Relaxed structures: Fm-3m CsF(100) on Pm-3m CsPbBr3(100)

2 cells of CsF(100) on 1 of CsPbBr3(100), with [010] along [010]; the film is strained by −1.2% and −1.2% in the plane and +0.8% along its normal. The learned potential PET-MAD placed the film on the substrate, for up to three pairs of terminations. DFT then relaxed up to 6 Å on each side of the interface, with the rest of the substrate held and the rest of the film rigid, and the same atoms of each slab alone.

The interface (12 Br, 18 Cs, 14 F and 4 Pb atoms), relaxed in r2SCAN+rVV10:
48
Lattice="5.8804 0 0 0 5.8804 0 0 0 56" pbc="T T F"
Br 2.912 2.928 6.977
Cs 5.874 5.877 7.628
Pb 2.93 2.939 9.873
Br 5.871 2.929 10.071
Br 2.921 5.877 10.067
Cs 0 0 12.946
Br 2.94 2.94 12.946
Br 2.94 0 15.886
Br 0 2.94 15.886
Pb 2.94 2.94 15.886
Cs 0 0 18.827
Br 2.94 2.94 18.827
Br 2.94 0 21.767
Br 0 2.94 21.767
Pb 2.94 2.94 21.767
Cs 0.012 -0.001 24.615
Br 2.947 2.92 24.716
Br 0.01 2.933 27.297
Br 2.95 5.864 27.29
Pb 2.951 2.918 27.671
F 2.955 2.894 30.215
Cs 0.016 2.886 30.836
Cs 2.957 5.838 30.826
F 0.014 5.829 31.202
F 0.034 2.856 33.918
Cs 2.973 2.86 33.9
F 2.968 5.8 33.915
Cs 0.031 5.797 33.993
Cs 0.032 2.855 36.941
F 2.972 2.855 36.941
F 0.032 5.796 36.941
Cs 2.972 5.796 36.941
F 0.032 2.855 39.939
Cs 2.972 2.855 39.939
Cs 0.032 5.796 39.939
F 2.972 5.796 39.939
Cs 0.032 2.855 42.937
F 2.972 2.855 42.937
F 0.032 5.796 42.937
Cs 2.972 5.796 42.937
Cs 2.979 2.863 45.944
Cs 0.039 5.803 45.944
F 0.031 2.863 46.017
F 2.971 5.803 46.017
F 2.967 2.856 48.858
F 0.027 5.796 48.858
Cs 0.03 2.856 48.978
Cs 2.971 5.796 48.978

The strained slab of Fm-3m CsF(100) alone (14 Cs and 14 F atoms), relaxed in r2SCAN+rVV10:
28
Lattice="5.8804 0 0 0 5.8804 0 0 0 32" pbc="T T F"
Cs 0.025 2.866 6.947
Cs 2.963 5.807 6.954
F 2.962 2.867 7.069
F 0.018 5.807 7.071
F 0.025 2.854 9.924
F 2.961 5.795 9.929
Cs 2.971 2.852 9.994
Cs 0.027 5.791 10.004
Cs 0.035 2.849 13.016
F 2.975 2.849 13.016
F 0.035 5.789 13.016
Cs 2.975 5.789 13.016
F 0.035 2.849 16.014
Cs 2.975 2.849 16.014
Cs 0.035 5.789 16.014
F 2.975 5.789 16.014
Cs 0.035 2.849 19.012
F 2.975 2.849 19.012
F 0.035 5.789 19.012
Cs 2.975 5.789 19.012
Cs 2.982 2.856 22.019
Cs 0.042 5.796 22.019
F 0.034 2.856 22.092
F 2.974 5.796 22.092
F 2.971 2.849 24.933
F 0.03 5.789 24.933
Cs 0.033 2.849 25.053
Cs 2.974 5.79 25.053

The interface (12 Br, 18 Cs, 14 F and 4 Pb atoms), relaxed in r2SCAN+rVV10:
48
Lattice="5.8804 0 0 0 5.8804 0 0 0 56" pbc="T T F"
Pb 2.93 2.936 7.224
Br 5.873 2.933 7.591
Br 2.932 5.874 7.591
Br 2.932 2.935 10.054
Cs 5.879 5.877 10.073
Br 2.94 0 13.05
Br 0 2.94 13.05
Pb 2.94 2.94 13.05
Cs 0 0 15.99
Br 2.94 2.94 15.99
Br 2.94 0 18.93
Br 0 2.94 18.93
Pb 2.94 2.94 18.93
Cs 0 0 21.871
Br 2.94 2.94 21.871
Br 5.861 2.954 24.778
Br 2.919 5.878 24.775
Pb 2.919 2.935 24.892
Cs 5.846 0.017 27.198
Br 2.885 2.878 27.828
F 5.76 5.8 30.098
Cs 5.732 2.853 30.584
Cs 2.815 5.776 30.572
F 2.785 2.834 31.068
F 5.703 2.84 33.637
F 2.772 5.768 33.636
Cs 5.713 5.778 33.602
Cs 2.763 2.828 33.799
F 2.778 2.821 36.696
Cs 5.718 2.821 36.696
Cs 2.778 5.761 36.696
F 5.718 5.761 36.696
Cs 2.778 2.821 39.694
F 5.718 2.821 39.694
F 2.778 5.761 39.694
Cs 5.718 5.761 39.694
F 2.778 2.821 42.693
Cs 5.718 2.821 42.693
Cs 2.778 5.761 42.693
F 5.718 5.761 42.693
Cs 2.785 2.828 45.699
Cs 5.726 5.769 45.699
F 5.717 2.828 45.773
F 2.777 5.768 45.773
F 2.774 2.821 48.613
F 5.714 5.761 48.613
Cs 5.717 2.821 48.734
Cs 2.777 5.762 48.734
